Relaxed structures from a DFT study of these cases:
- cleavage on the (01-12) plane of AlN (P63mc); wurtzite structure
- the (01-12) surface of AlN (P63mc); wurtzite structure

They can include metastable forms, forms that only their symmetry keeps from distorting, and reference structures, such as a clean host or a free molecule. Many lattices were held, and may come from another functional. Learned potentials proposed many of the starting structures, and made any amorphous part.

A slab (20 Al and 20 N atoms), relaxed in r2SCAN with the first 11 atoms held:
40
Lattice="3.1049 0 0 0 7.3263 0 0 0 31.4" pbc="T T F"
Al 0 2.429 13.554
N 1.552 1.371 13.731
Al 0 5.434 14.163
N 0 3.718 14.948
Al 1.552 0.455 15.38
N 0 6.723 15.557
Al 1.552 3.46 15.989
N 1.552 1.745 16.774
Al 0 5.808 17.206
N 1.552 4.75 17.383
Al 0 1.487 17.815
N 1.552 2.132 6.457
Al 0 3.005 6.527
N 0 4.365 7.722
Al 1.552 1.073 8.007
N 0 0.177 8.404
Al 1.552 4.161 8.685
N 1.552 2.399 9.497
Al 0 6.421 9.889
N 1.552 5.385 10.136
Al 0 2.069 10.485
N 0 0.372 11.335
Al 1.552 4.412 11.726
N 0 3.365 11.937
Al 1.552 0.08 12.32
N 1.552 5.703 13.164
N 0 7.086 18.642
Al 1.552 3.845 19.024
N 0 2.791 19.215
Al 1.552 6.782 19.632
N 1.552 5.085 20.511
Al 0 1.815 20.77
N 1.552 0.811 21.015
Al 0 4.802 21.583
N 0 3.036 22.318
Al 1.552 7.028 22.526
N 0 6.138 22.88
Al 1.552 2.395 23.083
N 1.552 0.874 24.049
Al 0 7.2 24.663

A slab (20 Al and 20 N atoms), relaxed in r2SCAN with the first 11 atoms held:
40
Lattice="3.1049 0 0 0 7.3263 0 0 0 31.4" pbc="T T F"
N 0 3.718 13.554
Al 1.552 0.455 13.987
N 0 6.723 14.163
Al 1.552 3.46 14.595
N 1.552 1.745 15.38
Al 0 5.808 15.813
N 1.552 4.75 15.989
Al 0 1.487 16.421
N 0 7.097 17.206
Al 1.552 3.834 17.639
N 0 2.776 17.815
N 0 5.298 6.911
Al 1.552 4.386 7.329
N 1.552 2.736 8.14
Al 0 6.328 8.523
Al 0 2.24 9.001
N 1.552 5.511 9.024
N 0 0.468 9.742
Al 1.552 4.358 10.434
N 0 3.359 10.593
Al 1.552 0.114 10.819
N 1.552 5.753 11.752
Al 0 2.399 12.167
N 1.552 1.344 12.322
Al 0 5.453 12.758
Al 1.552 6.833 18.232
N 1.552 5.121 19.042
Al 0 1.848 19.449
N 1.552 0.794 19.645
Al 0 4.853 20.063
N 0 3.143 20.862
Al 1.552 7.195 21.281
N 0 6.135 21.473
Al 1.552 2.875 21.878
N 1.552 1.154 22.677
Al 0 5.236 23.139
N 1.552 4.179 23.34
Al 0 0.785 23.728
Al 1.552 2.869 24.685
N 0 2.097 25.018

A slab (20 Al and 20 N atoms), relaxed in r2SCAN with the first 10 atoms held:
40
Lattice="3.1049 0 0 0 7.3263 0 0 0 30" pbc="T T F"
Al 0 5.434 12.769
N 0 3.718 13.554
Al 1.552 0.455 13.987
N 0 6.723 14.163
Al 1.552 3.46 14.595
N 1.552 1.745 15.38
Al 0 5.808 15.813
N 1.552 4.75 15.989
Al 0 1.487 16.421
N 0 7.097 17.206
N 0 3.741 6.373
N 0 0.094 6.905
Al 1.552 0.978 6.882
Al 1.552 4.033 7.266
N 1.552 2.33 8.148
Al 0 6.388 8.455
N 1.552 5.34 8.66
Al 0 2.062 9.154
N 0 0.337 9.922
Al 1.552 4.423 10.314
N 0 3.366 10.525
Al 1.552 0.078 10.947
N 1.552 5.694 11.737
Al 0 2.432 12.157
N 1.552 1.376 12.348
Al 1.552 3.839 17.64
N 0 2.787 17.82
Al 1.552 6.828 18.227
N 1.552 5.128 19.073
Al 0 1.865 19.458
N 1.552 0.799 19.602
Al 0 4.826 20.111
N 0 3.109 20.875
Al 1.552 7.181 21.188
N 0 6.193 21.518
Al 1.552 2.881 21.961
N 1.552 1.111 22.645
Al 0 5.027 23.121
N 1.552 4.175 23.241
Al 0 0.435 23.398

A slab (20 Al and 20 N atoms, net moment 2 μB), relaxed in r2SCAN with the first 11 atoms held:
40
Lattice="3.1049 0 0 0 7.3263 0 0 0 31.4" pbc="T T F"
Al 0 2.429 13.554
N 1.552 1.371 13.731
Al 0 5.434 14.163
N 0 3.718 14.948
Al 1.552 0.455 15.38
N 0 6.723 15.557
Al 1.552 3.46 15.989
N 1.552 1.745 16.774
Al 0 5.808 17.206
N 1.552 4.75 17.383
Al 0 1.487 17.815
N 1.552 2.142 6.455
Al 0 3.027 6.541
N 0 4.381 7.736
Al 1.552 1.119 8.003
N 0 0.184 8.406
Al 1.552 4.157 8.678
N 1.552 2.385 9.502
Al 0 6.4 9.895
N 1.552 5.382 10.143
Al 0 2.084 10.497
N 0 0.372 11.324
Al 1.552 4.415 11.731
N 0 3.37 11.944
Al 1.552 0.082 12.312
N 1.552 5.708 13.166
N 0 7.087 18.645
Al 1.552 3.844 19.023
N 0 2.789 19.216
Al 1.552 6.779 19.632
N 1.552 5.083 20.512
Al 0 1.81 20.768
N 1.552 0.807 21.019
Al 0 4.798 21.583
N 0 3.031 22.314
Al 1.552 7.013 22.522
N 0 6.129 22.882
Al 1.552 2.39 23.075
N 1.552 0.872 24.042
Al 0 7.234 24.653

A slab (20 Al and 20 N atoms, net moment 2 μB), relaxed in r2SCAN with the first 10 atoms held:
40
Lattice="3.1049 0 0 0 7.3263 0 0 0 30" pbc="T T F"
Al 0 5.434 12.769
N 0 3.718 13.554
Al 1.552 0.455 13.987
N 0 6.723 14.163
Al 1.552 3.46 14.595
N 1.552 1.745 15.38
Al 0 5.808 15.813
N 1.552 4.75 15.989
Al 0 1.487 16.421
N 0 7.097 17.206
N 0 4.005 6.323
N 0 0.071 6.916
Al 1.552 0.929 6.93
Al 1.552 4.059 7.262
N 1.552 2.358 8.113
Al 0 6.383 8.471
N 1.552 5.34 8.68
Al 0 2.071 9.13
N 0 0.348 9.923
Al 1.552 4.418 10.323
N 0 3.362 10.524
Al 1.552 0.083 10.945
N 1.552 5.696 11.741
Al 0 2.429 12.153
N 1.552 1.377 12.353
Al 1.552 3.838 17.636
N 0 2.787 17.824
Al 1.552 6.827 18.223
N 1.552 5.127 19.074
Al 0 1.865 19.459
N 1.552 0.799 19.6
Al 0 4.82 20.108
N 0 3.105 20.883
Al 1.552 7.17 21.174
N 0 6.19 21.513
Al 1.552 2.881 21.971
N 1.552 1.097 22.646
Al 0 5.034 23.121
N 1.552 4.183 23.247
Al 0 0.411 23.372

A slab (20 Al and 20 N atoms, net moment 2 μB), relaxed in r2SCAN with the first 11 atoms held:
40
Lattice="3.1049 0 0 0 7.3263 0 0 0 31.4" pbc="T T F"
N 0 3.718 13.554
Al 1.552 0.455 13.987
N 0 6.723 14.163
Al 1.552 3.46 14.595
N 1.552 1.745 15.38
Al 0 5.808 15.813
N 1.552 4.75 15.989
Al 0 1.487 16.421
N 0 7.097 17.206
Al 1.552 3.834 17.639
N 0 2.776 17.815
N 0 5.22 6.865
Al 1.552 4.319 7.357
N 1.552 2.635 8.09
Al 0 6.303 8.544
N 1.552 5.434 8.949
Al 0 2.191 8.997
N 0 0.43 9.756
Al 1.552 4.367 10.436
N 0 3.345 10.568
Al 1.552 0.102 10.836
N 1.552 5.74 11.756
Al 0 2.403 12.159
N 1.552 1.345 12.321
Al 0 5.452 12.764
Al 1.552 6.835 18.232
N 1.552 5.122 19.04
Al 0 1.852 19.451
N 1.552 0.799 19.644
Al 0 4.857 20.061
N 0 3.147 20.867
Al 1.552 7.199 21.277
N 0 6.141 21.463
Al 1.552 2.887 21.885
N 1.552 1.156 22.682
Al 0 5.264 23.138
N 1.552 4.208 23.347
Al 0 0.798 23.73
Al 1.552 2.895 24.692
N 0 2.117 25.017

A slab (40 Al and 40 N atoms, net moment 4 μB), relaxed in r2SCAN with the first 22 atoms held:
80
Lattice="6.2097 0 0 3.1049 7.3263 0 0 0 31.4" pbc="T T F"
N 3.105 3.718 13.554
N 6.21 3.718 13.554
Al 1.552 0.455 13.987
Al 4.657 0.455 13.987
N 3.105 6.723 14.163
N 6.21 6.723 14.163
Al 1.552 3.46 14.595
Al 4.657 3.46 14.595
N 1.552 1.745 15.38
N 4.657 1.745 15.38
Al 3.105 5.808 15.813
Al 6.21 5.808 15.813
N 4.657 4.75 15.989
N 7.762 4.75 15.989
Al 3.105 1.487 16.421
Al 6.21 1.487 16.421
N 3.105 7.097 17.206
N 6.21 7.097 17.206
Al 4.657 3.834 17.639
Al 7.762 3.834 17.639
N 3.105 2.776 17.815
N 6.21 2.776 17.815
N 3.105 5.221 6.867
N 6.21 5.221 6.867
Al 4.657 4.32 7.358
Al 7.762 4.32 7.358
N 1.552 2.636 8.09
N 4.657 2.636 8.09
Al 3.105 6.304 8.544
Al 6.21 6.304 8.544
Al 3.105 2.192 8.997
Al 6.21 2.192 8.997
N 4.657 5.434 8.95
N 7.762 5.434 8.95
N 3.105 0.431 9.756
N 6.21 0.431 9.756
Al 4.657 4.367 10.436
Al 7.762 4.367 10.436
N 3.105 3.345 10.568
N 6.21 3.345 10.568
Al 1.552 0.102 10.836
Al 4.657 0.102 10.836
N 4.657 5.74 11.755
N 7.762 5.74 11.755
Al 3.105 2.403 12.159
Al 6.21 2.403 12.159
N 1.552 1.345 12.321
N 4.657 1.345 12.321
Al 3.105 5.452 12.763
Al 6.21 5.452 12.763
Al 4.657 6.834 18.232
Al 7.762 6.834 18.232
N 4.657 5.121 19.041
N 7.762 5.121 19.041
Al 3.105 1.85 19.45
Al 6.21 1.85 19.45
N 1.552 0.797 19.645
N 4.657 0.797 19.645
Al 3.105 4.854 20.061
Al 6.21 4.854 20.061
N 3.105 3.144 20.867
N 6.21 3.144 20.867
Al 4.657 7.195 21.277
Al 7.762 7.195 21.277
N 3.105 6.137 21.463
N 6.21 6.137 21.463
Al 1.552 2.881 21.886
Al 4.657 2.881 21.886
N 1.552 1.15 22.683
N 4.657 1.15 22.683
Al 3.105 5.259 23.138
Al 6.21 5.259 23.138
N 4.657 4.202 23.348
N 7.762 4.202 23.348
Al 3.105 0.792 23.731
Al 6.21 0.792 23.731
Al 1.552 2.888 24.692
Al 4.657 2.888 24.692
N 3.105 2.11 25.018
N 6.21 2.11 25.018

A slab (40 Al and 40 N atoms), relaxed in r2SCAN with the first 22 atoms held:
80
Lattice="6.2097 0 0 0 7.3263 0 0 0 31.4" pbc="T T F"
Al 0 2.429 13.554
Al 3.105 2.429 13.554
N 1.552 1.371 13.731
N 4.657 1.371 13.731
Al 0 5.434 14.163
Al 3.105 5.434 14.163
N 0 3.718 14.948
N 3.105 3.718 14.948
Al 1.552 0.455 15.38
Al 4.657 0.455 15.38
N 0 6.723 15.557
N 3.105 6.723 15.557
Al 1.552 3.46 15.989
Al 4.657 3.46 15.989
N 1.552 1.745 16.774
N 4.657 1.745 16.774
Al 0 5.808 17.206
Al 3.105 5.808 17.206
N 1.552 4.75 17.383
N 4.657 4.75 17.383
Al 0 1.487 17.815
Al 3.105 1.487 17.815
N 1.552 2.028 6.473
N 4.657 2.109 6.515
Al 0.025 2.927 6.551
Al 3.08 2.927 6.551
N 0.141 4.384 7.677
N 2.964 4.384 7.677
Al 1.552 5.909 7.734
Al 4.657 0.873 7.935
Al 1.552 1.097 8.066
N 0.123 7.237 8.216
N 2.981 7.237 8.216
Al 4.657 4.113 8.589
Al 1.552 3.821 8.8
N 4.657 2.279 9.404
N 1.552 2.215 9.577
Al 3.134 6.386 9.911
Al 6.181 6.386 9.911
N 1.552 5.315 10.008
N 4.657 5.315 10.063
Al 3.154 2.019 10.521
Al 6.161 2.019 10.521
N 3.119 0.315 11.31
N 6.196 0.315 11.31
Al 1.552 4.39 11.72
Al 4.657 4.398 11.722
N 3.11 3.338 11.886
N 6.205 3.338 11.886
Al 1.552 0.083 12.345
Al 4.657 0.066 12.367
N 1.552 5.683 13.097
N 4.657 5.677 13.116
N 0 7.098 18.596
N 3.105 7.096 18.603
Al 1.536 3.853 19.051
Al 4.674 3.853 19.051
N 0 2.775 19.183
N 3.105 2.803 19.174
Al 1.549 6.827 19.663
Al 4.662 6.827 19.663
N 1.519 5.114 20.444
N 4.692 5.115 20.444
Al 3.105 1.841 20.774
Al 0 1.855 20.813
N 1.556 0.839 21.02
N 4.654 0.839 21.02
Al 3.105 4.845 21.476
Al 0 4.955 21.616
N 3.105 3.101 22.221
N 0 3.177 22.272
Al 1.699 7.132 22.688
Al 4.512 7.132 22.688
N 3.105 6.068 22.752
N 0 6.316 22.947
Al 1.563 2.555 23.064
Al 4.648 2.555 23.065
N 1.563 1.103 24.052
N 4.648 1.103 24.052
Al 0 0.362 24.328

A slab (40 Al and 40 N atoms), relaxed in r2SCAN with the first 22 atoms held:
80
Lattice="6.2097 0 0 0 7.3263 0 0 0 31.4" pbc="T T F"
N 0 3.718 13.554
N 3.105 3.718 13.554
Al 1.552 0.455 13.987
Al 4.657 0.455 13.987
N 0 6.723 14.163
N 3.105 6.723 14.163
Al 1.552 3.46 14.595
Al 4.657 3.46 14.595
N 1.552 1.745 15.38
N 4.657 1.745 15.38
Al 0 5.808 15.813
Al 3.105 5.808 15.813
N 1.552 4.75 15.989
N 4.657 4.75 15.989
Al 0 1.487 16.421
Al 3.105 1.487 16.421
N 0 7.097 17.206
N 3.105 7.097 17.206
Al 1.552 3.834 17.639
Al 4.657 3.834 17.639
N 0 2.776 17.815
N 3.105 2.776 17.815
N 2.844 5.156 6.86
Al 4.295 4.112 7.228
N 5.763 5.237 7.328
Al 1.346 4.342 7.552
N 4.57 2.54 8.068
N 1.471 2.632 8.148
Al 3.118 6.256 8.423
Al 0.079 6.45 8.678
N 4.804 5.397 8.77
Al 3.039 2.151 8.992
Al 6.129 2.209 9
N 1.573 5.522 9.063
N 3.128 0.381 9.735
N 6.198 0.498 9.854
Al 4.675 4.34 10.374
Al 1.556 4.364 10.463
N 3.11 3.349 10.559
N 6.204 3.356 10.581
Al 1.584 0.08 10.848
Al 4.635 0.141 10.87
N 4.648 5.736 11.688
N 1.55 5.735 11.79
Al 0.004 2.399 12.158
Al 3.107 2.419 12.162
N 1.566 1.348 12.322
N 4.651 1.357 12.338
Al 3.11 5.447 12.759
Al 6.197 5.448 12.754
Al 1.553 6.834 18.233
Al 4.657 6.834 18.233
N 1.552 5.122 19.042
N 4.658 5.122 19.042
Al 0 1.849 19.45
Al 3.105 1.849 19.451
N 1.553 0.795 19.645
N 4.657 0.795 19.645
Al 0 4.855 20.065
Al 3.105 4.855 20.063
N 0 3.144 20.861
N 3.105 3.146 20.862
Al 1.552 7.198 21.282
Al 4.658 7.198 21.282
N 0 6.138 21.472
N 3.105 6.138 21.473
Al 1.552 2.878 21.879
Al 4.658 2.878 21.879
N 1.552 1.158 22.676
N 4.658 1.158 22.676
Al 0 5.246 23.145
Al 3.105 5.238 23.138
N 1.552 4.183 23.338
N 4.658 4.183 23.338
Al 0 0.782 23.73
Al 3.105 0.788 23.726
Al 1.552 2.872 24.682
Al 4.658 2.872 24.682
N 0 2.1 25.016
N 3.105 2.101 25.016

A slab (40 Al and 40 N atoms, net moment 2 μB), relaxed in r2SCAN with the first 22 atoms held:
80
Lattice="6.2097 0 0 0 7.3263 0 0 0 31.4" pbc="T T F"
N 0 3.718 13.554
N 3.105 3.718 13.554
Al 1.552 0.455 13.987
Al 4.657 0.455 13.987
N 0 6.723 14.163
N 3.105 6.723 14.163
Al 1.552 3.46 14.595
Al 4.657 3.46 14.595
N 1.552 1.745 15.38
N 4.657 1.745 15.38
Al 0 5.808 15.813
Al 3.105 5.808 15.813
N 1.552 4.75 15.989
N 4.657 4.75 15.989
Al 0 1.487 16.421
Al 3.105 1.487 16.421
N 0 7.097 17.206
N 3.105 7.097 17.206
Al 1.552 3.834 17.639
Al 4.657 3.834 17.639
N 0 2.776 17.815
N 3.105 2.776 17.815
N 2.829 5.147 6.874
Al 4.297 4.093 7.252
N 5.751 5.231 7.317
Al 1.319 4.308 7.556
N 4.569 2.523 8.076
N 1.468 2.598 8.12
Al 3.121 6.274 8.445
Al 0.084 6.44 8.673
N 4.798 5.393 8.763
Al 3.028 2.146 8.989
Al 6.137 2.198 8.998
N 1.581 5.5 9.039
N 3.126 0.38 9.744
N 6.201 0.483 9.853
Al 4.676 4.333 10.378
Al 1.558 4.362 10.464
N 3.11 3.346 10.557
N 6.207 3.352 10.576
Al 1.582 0.085 10.86
Al 4.638 0.14 10.875
N 4.648 5.733 11.686
N 1.55 5.734 11.784
Al 0.004 2.403 12.161
Al 3.108 2.42 12.164
N 1.565 1.35 12.322
N 4.652 1.357 12.336
Al 3.11 5.448 12.761
Al 6.198 5.448 12.757
Al 1.553 6.835 18.237
Al 4.657 6.835 18.236
N 1.554 5.12 19.037
N 4.656 5.12 19.037
Al 0 1.849 19.452
Al 3.105 1.854 19.458
N 1.554 0.798 19.644
N 4.655 0.798 19.644
Al 0 4.854 20.065
Al 3.105 4.855 20.061
N 0 3.14 20.859
N 3.105 3.149 20.875
Al 1.545 7.196 21.28
Al 4.665 7.196 21.28
N 0 6.133 21.454
N 3.105 6.142 21.465
Al 1.542 2.883 21.89
Al 4.668 2.883 21.891
N 1.546 1.151 22.682
N 4.664 1.151 22.682
Al 3.105 5.212 23.099
Al 0 5.319 23.186
N 1.544 4.204 23.348
N 4.667 4.204 23.348
Al 3.105 0.837 23.702
Al 0 0.736 23.767
Al 1.542 2.887 24.691
Al 4.668 2.887 24.691
N 0 2.098 25.027
N 3.105 2.12 25.01

A slab (40 Al and 40 N atoms), relaxed in r2SCAN with the first 22 atoms held:
80
Lattice="6.2097 0 0 3.1049 7.3263 0 0 0 31.4" pbc="T T F"
Al 3.105 2.429 13.554
Al 6.21 2.429 13.554
N 1.552 1.371 13.731
N 4.657 1.371 13.731
Al 3.105 5.434 14.163
Al 6.21 5.434 14.163
N 3.105 3.718 14.948
N 6.21 3.718 14.948
Al 1.552 0.455 15.38
Al 4.657 0.455 15.38
N 3.105 6.723 15.557
N 6.21 6.723 15.557
Al 1.552 3.46 15.989
Al 4.657 3.46 15.989
N 1.552 1.745 16.774
N 4.657 1.745 16.774
Al 3.105 5.808 17.206
Al 6.21 5.808 17.206
N 4.657 4.75 17.383
N 7.762 4.75 17.383
Al 3.105 1.487 17.815
Al 6.21 1.487 17.815
N 4.652 1.944 6.477
N 1.547 2.186 6.533
Al 3.158 2.915 6.549
Al 6.146 2.914 6.549
N 3.257 4.376 7.67
N 6.047 4.376 7.67
Al 4.652 5.891 7.779
Al 4.652 0.767 7.926
Al 1.548 1.16 8.076
N 3.252 7.235 8.227
N 6.052 7.235 8.228
Al 7.757 4.165 8.573
Al 4.652 3.737 8.776
N 4.653 2.071 9.488
N 1.548 2.417 9.482
Al 3.087 6.389 9.923
Al 6.218 6.389 9.923
N 4.652 5.275 9.998
N 7.757 5.352 10.06
Al 3.079 2.016 10.519
Al 6.228 2.015 10.519
N 3.084 0.316 11.317
N 6.226 0.315 11.318
Al 4.655 4.394 11.726
Al 7.759 4.389 11.7
N 3.11 3.335 11.883
N 6.2 3.335 11.883
Al 1.55 0.072 12.369
Al 4.655 0.074 12.352
N 4.657 5.677 13.107
N 7.762 5.676 13.104
N 3.106 7.092 18.597
N 6.212 7.102 18.604
Al 4.67 3.854 19.051
Al 7.753 3.854 19.05
N 3.107 2.794 19.187
N 6.211 2.786 19.17
Al 4.655 6.829 19.664
Al 7.769 6.829 19.665
N 4.695 5.116 20.444
N 7.732 5.116 20.444
Al 3.109 1.826 20.798
Al 6.214 1.874 20.789
N 1.537 0.842 21.021
N 4.68 0.842 21.022
Al 3.109 4.847 21.478
Al 6.213 4.954 21.615
N 3.109 3.112 22.222
N 6.215 3.166 22.27
Al 4.515 7.133 22.689
Al 7.915 7.133 22.689
N 3.11 6.068 22.757
N 6.215 6.316 22.944
Al 1.56 2.554 23.063
Al 4.659 2.555 23.063
N 1.547 1.104 24.054
N 4.673 1.104 24.054
Al 3.11 0.362 24.327
